Relaxed surfaces of NiCo2Fe2Al5 (R-3m)

Miller indices refer to the conventional cell with roughly a = 4.0 Å, c = 24.7 Å. A slab's termination, or an adsorbate's site, needn't be the most stable one. Unless it was free, the lattice is the bulk crystal's, which may come from another functional.

A (1 0 -1 10) slab (25 Al, 10 Co, 10 Fe and 5 Ni atoms), relaxed in RPBE:
50
Lattice="4.0793 0 0 0 14.4178 0 0 0 22.33" pbc="T T F"
Al 0 1.433 7.036
Al 0 4.31 7.035
Al 0 7.176 7.019
Al 0 10.092 6.976
Al 0 12.977 6.986
Fe 2.04 5.748 7.14
Ni 2.04 8.642 7.149
Fe 2.04 11.519 7.148
Co 2.04 2.889 7.157
Co 2.04 14.4 7.156
Al 2.04 1.446 9.105
Co 0 2.878 9.15
Al 2.04 4.318 9.132
Co 0 5.758 9.148
Al 2.04 7.183 9.136
Fe 0 8.64 9.109
Al 2.04 10.072 9.134
Ni 0 11.523 9.138
Al 2.04 12.975 9.11
Fe 0 14.403 9.144
Al 0 1.442 11.147
Fe 2.04 2.873 11.169
Al 0 4.335 11.16
Co 2.04 5.759 11.174
Al 0 7.2 11.165
Co 2.04 8.64 11.155
Al 0 10.064 11.17
Fe 2.04 11.526 11.16
Al 0 12.958 11.183
Ni 2.04 14.409 11.165
Al 2.04 1.424 13.22
Ni 0 2.876 13.192
Al 2.04 4.327 13.196
Fe 0 5.759 13.221
Al 2.04 7.216 13.194
Co 0 8.641 13.182
Al 2.04 10.081 13.198
Co 0 11.521 13.18
Al 2.04 12.953 13.225
Fe 0 14.414 13.186
Co 2.04 -0.001 15.173
Fe 2.04 2.88 15.182
Ni 2.04 5.757 15.181
Fe 2.04 8.651 15.19
Co 2.04 11.511 15.173
Al 0 1.422 15.344
Al 0 7.224 15.311
Al 0 10.09 15.294
Al 0 12.966 15.294
Al 0 4.307 15.354

A (1 0 -1 10) slab with H added as an adsorbate (50 Al, 20 Co, 20 Fe, 1 H and 10 Ni atoms), relaxed in RPBE with the first 60 atoms held:
101
Lattice="8.1586 0 0 0 14.4178 0 0 0 22.33" pbc="T T F"
Al 0 10.092 5.726
Al 4.079 10.092 5.726
Al 0 12.977 5.736
Al 4.079 12.977 5.736
Al 0 1.433 5.786
Al 4.079 1.433 5.786
Al 0 4.31 5.785
Al 4.079 4.31 5.785
Al 0 7.176 5.769
Al 4.079 7.176 5.769
Co 2.04 2.889 5.907
Co 6.119 2.889 5.907
Fe 2.04 5.748 5.89
Fe 6.119 5.748 5.89
Ni 2.04 8.642 5.899
Ni 6.119 8.642 5.899
Fe 2.04 11.519 5.898
Fe 6.119 11.519 5.898
Co 2.04 14.4 5.906
Co 6.119 14.4 5.906
Al 2.04 1.446 7.855
Al 6.119 1.446 7.855
Co 0 2.878 7.9
Co 4.079 2.878 7.9
Al 2.04 4.318 7.882
Al 6.119 4.318 7.882
Co 0 5.758 7.898
Co 4.079 5.758 7.898
Al 2.04 7.183 7.886
Al 6.119 7.183 7.886
Fe 0 8.64 7.859
Fe 4.079 8.64 7.859
Al 2.04 10.072 7.884
Al 6.119 10.072 7.884
Ni 0 11.523 7.888
Ni 4.079 11.523 7.888
Al 2.04 12.975 7.86
Al 6.119 12.975 7.86
Fe 0 14.403 7.894
Fe 4.079 14.403 7.894
Al 0 1.442 9.897
Al 4.079 1.442 9.897
Fe 2.04 2.873 9.919
Fe 6.119 2.873 9.919
Al 0 4.335 9.91
Al 4.079 4.335 9.91
Co 2.04 5.759 9.924
Co 6.119 5.759 9.924
Al 0 7.2 9.915
Al 4.079 7.2 9.915
Co 2.04 8.64 9.905
Co 6.119 8.64 9.905
Al 0 10.064 9.92
Al 4.079 10.064 9.92
Fe 2.04 11.526 9.91
Fe 6.119 11.526 9.91
Al 0 12.958 9.933
Al 4.079 12.958 9.933
Ni 2.04 14.409 9.915
Ni 6.119 14.409 9.915
Fe 0.003 0 11.935
Fe 4.077 0.001 11.936
Ni 0.002 2.876 11.942
Ni 4.078 2.873 11.944
Al 2.041 4.321 11.944
Al 6.119 4.33 11.939
Al 2.04 7.213 11.945
Al 6.119 7.215 11.947
Co 0.001 8.641 11.933
Co 4.079 8.641 11.933
Al 2.04 10.082 11.948
Al 6.119 10.082 11.95
Co 0.002 11.524 11.933
Co 4.077 11.525 11.933
Al 2.038 1.428 11.955
Al 6.12 1.423 11.965
Fe 0.001 5.757 11.973
Fe 4.079 5.757 11.974
Al 2.04 12.964 11.979
Al 6.119 12.955 11.969
Co 2.038 0.053 13.949
Fe 6.119 2.898 13.923
Ni 2.04 5.732 13.933
Ni 6.119 5.743 13.933
Fe 2.04 8.648 13.941
Fe 6.119 8.653 13.947
Co 2.04 11.524 13.924
Co 6.119 11.524 13.922
Co 6.118 14.405 13.918
Fe 2.038 2.839 13.966
Al 4.081 10.094 14.037
Al 8.158 10.093 14.037
Al 0.007 12.979 14.044
Al 4.072 12.98 14.046
Al 4.126 1.429 14.077
Al 8.116 1.427 14.075
Al 0.008 4.296 14.113
Al 4.071 4.294 14.113
Al 4.082 7.218 14.053
Al 8.156 7.219 14.053
H 2.237 1.436 14.922

A (1 0 -1 10) slab with H added as an adsorbate (50 Al, 20 Co, 20 Fe, 1 H and 10 Ni atoms), relaxed in RPBE with the first 60 atoms held:
101
Lattice="8.1586 0 0 0 14.4178 0 0 0 22.33" pbc="T T F"
Al 0 10.092 5.726
Al 4.079 10.092 5.726
Al 0 12.977 5.736
Al 4.079 12.977 5.736
Al 0 1.433 5.786
Al 4.079 1.433 5.786
Al 0 4.31 5.785
Al 4.079 4.31 5.785
Al 0 7.176 5.769
Al 4.079 7.176 5.769
Co 2.04 2.889 5.907
Co 6.119 2.889 5.907
Fe 2.04 5.748 5.89
Fe 6.119 5.748 5.89
Ni 2.04 8.642 5.899
Ni 6.119 8.642 5.899
Fe 2.04 11.519 5.898
Fe 6.119 11.519 5.898
Co 2.04 14.4 5.906
Co 6.119 14.4 5.906
Al 2.04 1.446 7.855
Al 6.119 1.446 7.855
Co 0 2.878 7.9
Co 4.079 2.878 7.9
Al 2.04 4.318 7.882
Al 6.119 4.318 7.882
Co 0 5.758 7.898
Co 4.079 5.758 7.898
Al 2.04 7.183 7.886
Al 6.119 7.183 7.886
Fe 0 8.64 7.859
Fe 4.079 8.64 7.859
Al 2.04 10.072 7.884
Al 6.119 10.072 7.884
Ni 0 11.523 7.888
Ni 4.079 11.523 7.888
Al 2.04 12.975 7.86
Al 6.119 12.975 7.86
Fe 0 14.403 7.894
Fe 4.079 14.403 7.894
Al 0 1.442 9.897
Al 4.079 1.442 9.897
Fe 2.04 2.873 9.919
Fe 6.119 2.873 9.919
Al 0 4.335 9.91
Al 4.079 4.335 9.91
Co 2.04 5.759 9.924
Co 6.119 5.759 9.924
Al 0 7.2 9.915
Al 4.079 7.2 9.915
Co 2.04 8.64 9.905
Co 6.119 8.64 9.905
Al 0 10.064 9.92
Al 4.079 10.064 9.92
Fe 2.04 11.526 9.91
Fe 6.119 11.526 9.91
Al 0 12.958 9.933
Al 4.079 12.958 9.933
Ni 2.04 14.409 9.915
Ni 6.119 14.409 9.915
Ni 0.002 2.877 11.944
Ni 4.078 2.876 11.943
Al 2.042 4.324 11.931
Al 6.118 4.329 11.943
Al 6.12 7.213 11.943
Co 0.003 8.638 11.934
Co 4.079 8.637 11.935
Al 6.12 10.079 11.949
Co 0.001 11.522 11.932
Co 4.08 11.522 11.932
Fe 0.002 14.415 11.936
Fe 4.078 14.415 11.936
Al 2.039 1.431 11.972
Al 6.12 1.42 11.961
Fe 0.004 5.753 11.973
Fe 4.077 5.754 11.973
Al 2.041 7.207 11.952
Al 2.041 10.079 11.951
Al 2.04 12.956 11.975
Al 6.12 12.955 11.977
Co 2.041 0.017 13.921
Co 6.12 0.016 13.922
Fe 6.12 2.853 13.925
Ni 6.126 5.764 13.934
Fe 2.041 8.644 13.949
Fe 6.121 8.644 13.942
Co 2.041 11.519 13.924
Co 6.121 11.51 13.927
Fe 2.042 2.939 13.971
Ni 2.047 5.709 13.957
Al 0.002 10.088 14.037
Al 4.081 10.088 14.037
Al 4.086 12.974 14.039
Al 8.155 12.975 14.039
Al 0.014 1.432 14.099
Al 4.067 1.431 14.099
Al 4.132 4.299 14.08
Al 8.108 4.294 14.08
Al 0.007 7.215 14.055
Al 4.079 7.214 14.058
H 1.823 4.308 14.955

A (1 0 -1 10) slab with H added as an adsorbate (50 Al, 20 Co, 20 Fe, 1 H and 10 Ni atoms), relaxed in RPBE with the first 60 atoms held:
101
Lattice="8.1586 0 0 0 14.4178 0 0 0 22.33" pbc="T T F"
Al 0 10.092 5.726
Al 4.079 10.092 5.726
Al 0 12.977 5.736
Al 4.079 12.977 5.736
Al 0 1.433 5.786
Al 4.079 1.433 5.786
Al 0 4.31 5.785
Al 4.079 4.31 5.785
Al 0 7.176 5.769
Al 4.079 7.176 5.769
Co 2.04 2.889 5.907
Co 6.119 2.889 5.907
Fe 2.04 5.748 5.89
Fe 6.119 5.748 5.89
Ni 2.04 8.642 5.899
Ni 6.119 8.642 5.899
Fe 2.04 11.519 5.898
Fe 6.119 11.519 5.898
Co 2.04 14.4 5.906
Co 6.119 14.4 5.906
Al 2.04 1.446 7.855
Al 6.119 1.446 7.855
Co 0 2.878 7.9
Co 4.079 2.878 7.9
Al 2.04 4.318 7.882
Al 6.119 4.318 7.882
Co 0 5.758 7.898
Co 4.079 5.758 7.898
Al 2.04 7.183 7.886
Al 6.119 7.183 7.886
Fe 0 8.64 7.859
Fe 4.079 8.64 7.859
Al 2.04 10.072 7.884
Al 6.119 10.072 7.884
Ni 0 11.523 7.888
Ni 4.079 11.523 7.888
Al 2.04 12.975 7.86
Al 6.119 12.975 7.86
Fe 0 14.403 7.894
Fe 4.079 14.403 7.894
Al 0 1.442 9.897
Al 4.079 1.442 9.897
Fe 2.04 2.873 9.919
Fe 6.119 2.873 9.919
Al 0 4.335 9.91
Al 4.079 4.335 9.91
Co 2.04 5.759 9.924
Co 6.119 5.759 9.924
Al 0 7.2 9.915
Al 4.079 7.2 9.915
Co 2.04 8.64 9.905
Co 6.119 8.64 9.905
Al 0 10.064 9.92
Al 4.079 10.064 9.92
Fe 2.04 11.526 9.91
Fe 6.119 11.526 9.91
Al 0 12.958 9.933
Al 4.079 12.958 9.933
Ni 2.04 14.409 9.915
Ni 6.119 14.409 9.915
Ni 0.004 2.871 11.944
Ni 4.077 2.873 11.943
Al 2.04 4.325 11.946
Al 6.12 4.326 11.946
Al 2.041 7.218 11.945
Al 6.12 7.217 11.946
Co 0.003 8.643 11.935
Co 4.079 8.643 11.935
Al 6.12 10.08 11.942
Co 0.002 11.526 11.935
Co 4.079 11.524 11.933
Fe 0.001 14.41 11.939
Fe 4.08 14.412 11.935
Al 2.04 1.41 11.977
Al 6.12 1.424 11.963
Fe 0.001 5.758 11.975
Fe 4.081 5.758 11.975
Al 2.04 10.088 11.953
Al 2.042 12.955 11.953
Al 6.119 12.954 11.971
Co 6.124 0.02 13.92
Fe 2.041 2.865 13.932
Fe 6.122 2.866 13.929
Ni 2.042 5.755 13.932
Ni 6.121 5.754 13.935
Fe 2.042 8.662 13.945
Fe 6.121 8.664 13.941
Co 6.124 11.491 13.919
Al 4.07 10.099 14.048
Co 2.048 11.58 13.95
Al 4.136 12.967 14.03
Al 8.105 12.965 14.032
Co 2.047 14.351 13.96
Al 0.015 1.408 14.101
Al 4.071 1.411 14.097
Al 0 4.296 14.1
Al 4.084 4.296 14.099
Al 4.085 7.229 14.056
Al 8.158 7.23 14.056
Al 0.016 10.102 14.05
H 1.785 12.963 14.908

A (1 0 -1 10) slab with N added as an adsorbate (50 Al, 20 Co, 20 Fe, 1 N and 10 Ni atoms), relaxed in RPBE with the first 60 atoms held:
101
Lattice="8.1586 0 0 0 14.4178 0 0 0 22.33" pbc="T T F"
Al 0 10.092 5.726
Al 4.079 10.092 5.726
Al 0 12.977 5.736
Al 4.079 12.977 5.736
Al 0 1.433 5.786
Al 4.079 1.433 5.786
Al 0 4.31 5.785
Al 4.079 4.31 5.785
Al 0 7.176 5.769
Al 4.079 7.176 5.769
Co 2.04 2.889 5.907
Co 6.119 2.889 5.907
Fe 2.04 5.748 5.89
Fe 6.119 5.748 5.89
Ni 2.04 8.642 5.899
Ni 6.119 8.642 5.899
Fe 2.04 11.519 5.898
Fe 6.119 11.519 5.898
Co 2.04 14.4 5.906
Co 6.119 14.4 5.906
Al 2.04 1.446 7.855
Al 6.119 1.446 7.855
Co 0 2.878 7.9
Co 4.079 2.878 7.9
Al 2.04 4.318 7.882
Al 6.119 4.318 7.882
Co 0 5.758 7.898
Co 4.079 5.758 7.898
Al 2.04 7.183 7.886
Al 6.119 7.183 7.886
Fe 0 8.64 7.859
Fe 4.079 8.64 7.859
Al 2.04 10.072 7.884
Al 6.119 10.072 7.884
Ni 0 11.523 7.888
Ni 4.079 11.523 7.888
Al 2.04 12.975 7.86
Al 6.119 12.975 7.86
Fe 0 14.403 7.894
Fe 4.079 14.403 7.894
Al 0 1.442 9.897
Al 4.079 1.442 9.897
Fe 2.04 2.873 9.919
Fe 6.119 2.873 9.919
Al 0 4.335 9.91
Al 4.079 4.335 9.91
Co 2.04 5.759 9.924
Co 6.119 5.759 9.924
Al 0 7.2 9.915
Al 4.079 7.2 9.915
Co 2.04 8.64 9.905
Co 6.119 8.64 9.905
Al 0 10.064 9.92
Al 4.079 10.064 9.92
Fe 2.04 11.526 9.91
Fe 6.119 11.526 9.91
Al 0 12.958 9.933
Al 4.079 12.958 9.933
Ni 2.04 14.409 9.915
Ni 6.119 14.409 9.915
Al 2.039 1.423 11.913
Al 6.119 4.33 11.937
Al 2.039 4.363 11.911
Al 2.039 7.215 11.946
Al 6.118 7.217 11.946
Co 0.002 8.639 11.935
Co 4.077 8.639 11.935
Al 2.039 10.079 11.949
Al 6.118 10.077 11.946
Co 4.08 11.521 11.934
Co 8.157 11.52 11.934
Al 2.039 12.93 11.949
Fe 0.023 0 11.968
Fe 4.056 0 11.968
Al 6.118 1.421 11.962
Ni 0.025 2.872 11.974
Ni 4.054 2.872 11.974
Fe 4.082 5.756 11.976
Fe 8.155 5.755 11.976
Al 6.118 12.953 11.974
Fe 6.118 2.891 13.915
Ni 2.039 5.741 13.929
Ni 6.118 5.753 13.934
Fe 2.039 8.65 13.947
Fe 6.118 8.649 13.94
Co 2.039 11.531 13.922
Co 6.118 11.496 13.925
Co 6.119 14.415 13.92
Co 2.038 0.02 13.976
Fe 2.039 2.832 13.987
Al 0.002 10.086 14.044
Al 4.076 10.086 14.044
Al 4.11 12.953 14.046
Al 8.127 12.953 14.047
Al 4.163 1.426 14.135
Al 8.074 1.426 14.134
Al 4.093 4.31 14.12
Al 8.143 4.31 14.12
Al 0.001 7.219 14.062
Al 4.077 7.219 14.062
N 2.039 1.459 14.995

A (1 0 -1 10) slab with N added as an adsorbate (50 Al, 20 Co, 20 Fe, 1 N and 10 Ni atoms), relaxed in RPBE with the first 60 atoms held:
101
Lattice="8.1586 0 0 0 14.4178 0 0 0 22.33" pbc="T T F"
Al 0 10.092 5.726
Al 4.079 10.092 5.726
Al 0 12.977 5.736
Al 4.079 12.977 5.736
Al 0 1.433 5.786
Al 4.079 1.433 5.786
Al 0 4.31 5.785
Al 4.079 4.31 5.785
Al 0 7.176 5.769
Al 4.079 7.176 5.769
Co 2.04 2.889 5.907
Co 6.119 2.889 5.907
Fe 2.04 5.748 5.89
Fe 6.119 5.748 5.89
Ni 2.04 8.642 5.899
Ni 6.119 8.642 5.899
Fe 2.04 11.519 5.898
Fe 6.119 11.519 5.898
Co 2.04 14.4 5.906
Co 6.119 14.4 5.906
Al 2.04 1.446 7.855
Al 6.119 1.446 7.855
Co 0 2.878 7.9
Co 4.079 2.878 7.9
Al 2.04 4.318 7.882
Al 6.119 4.318 7.882
Co 0 5.758 7.898
Co 4.079 5.758 7.898
Al 2.04 7.183 7.886
Al 6.119 7.183 7.886
Fe 0 8.64 7.859
Fe 4.079 8.64 7.859
Al 2.04 10.072 7.884
Al 6.119 10.072 7.884
Ni 0 11.523 7.888
Ni 4.079 11.523 7.888
Al 2.04 12.975 7.86
Al 6.119 12.975 7.86
Fe 0 14.403 7.894
Fe 4.079 14.403 7.894
Al 0 1.442 9.897
Al 4.079 1.442 9.897
Fe 2.04 2.873 9.919
Fe 6.119 2.873 9.919
Al 0 4.335 9.91
Al 4.079 4.335 9.91
Co 2.04 5.759 9.924
Co 6.119 5.759 9.924
Al 0 7.2 9.915
Al 4.079 7.2 9.915
Co 2.04 8.64 9.905
Co 6.119 8.64 9.905
Al 0 10.064 9.92
Al 4.079 10.064 9.92
Fe 2.04 11.526 9.91
Fe 6.119 11.526 9.91
Al 0 12.958 9.933
Al 4.079 12.958 9.933
Ni 2.04 14.409 9.915
Ni 6.119 14.409 9.915
Fe 4.079 0.002 11.942
Ni 0 2.874 11.938
Al 2.047 7.234 11.925
Al 6.111 7.234 11.925
Co 0 8.648 11.926
Co 4.079 8.65 11.926
Al 2.038 10.081 11.936
Al 6.12 10.081 11.936
Co 0 11.512 11.923
Co 4.079 11.514 11.923
Fe 0 14.383 11.931
Al 2.033 1.412 11.991
Al 6.126 1.412 11.991
Ni 4.079 2.871 11.99
Al 2.034 4.337 11.973
Al 6.125 4.337 11.973
Fe 0 5.799 11.952
Fe 4.079 5.758 11.982
Al 2.044 12.936 11.959
Al 6.114 12.936 11.959
Ni 2.074 5.847 13.919
Ni 6.084 5.847 13.919
Fe 2.055 8.67 13.934
Fe 6.104 8.67 13.934
Co 2.049 11.491 13.913
Co 6.11 11.491 13.913
Co 2.076 14.34 13.914
Co 6.082 14.34 13.914
Fe 1.806 2.858 13.992
Fe 6.353 2.858 13.992
Al 0 10.086 14.047
Al 4.079 10.093 14.049
Al 4.079 12.923 14.048
Al 0 1.074 14.148
Al 4.079 1.435 14.093
Al 4.079 4.28 14.084
Al 0 4.66 14.107
Al 0 7.316 14.081
Al 4.079 7.26 14.076
Al 0 12.872 14.06
N 0 2.879 14.655
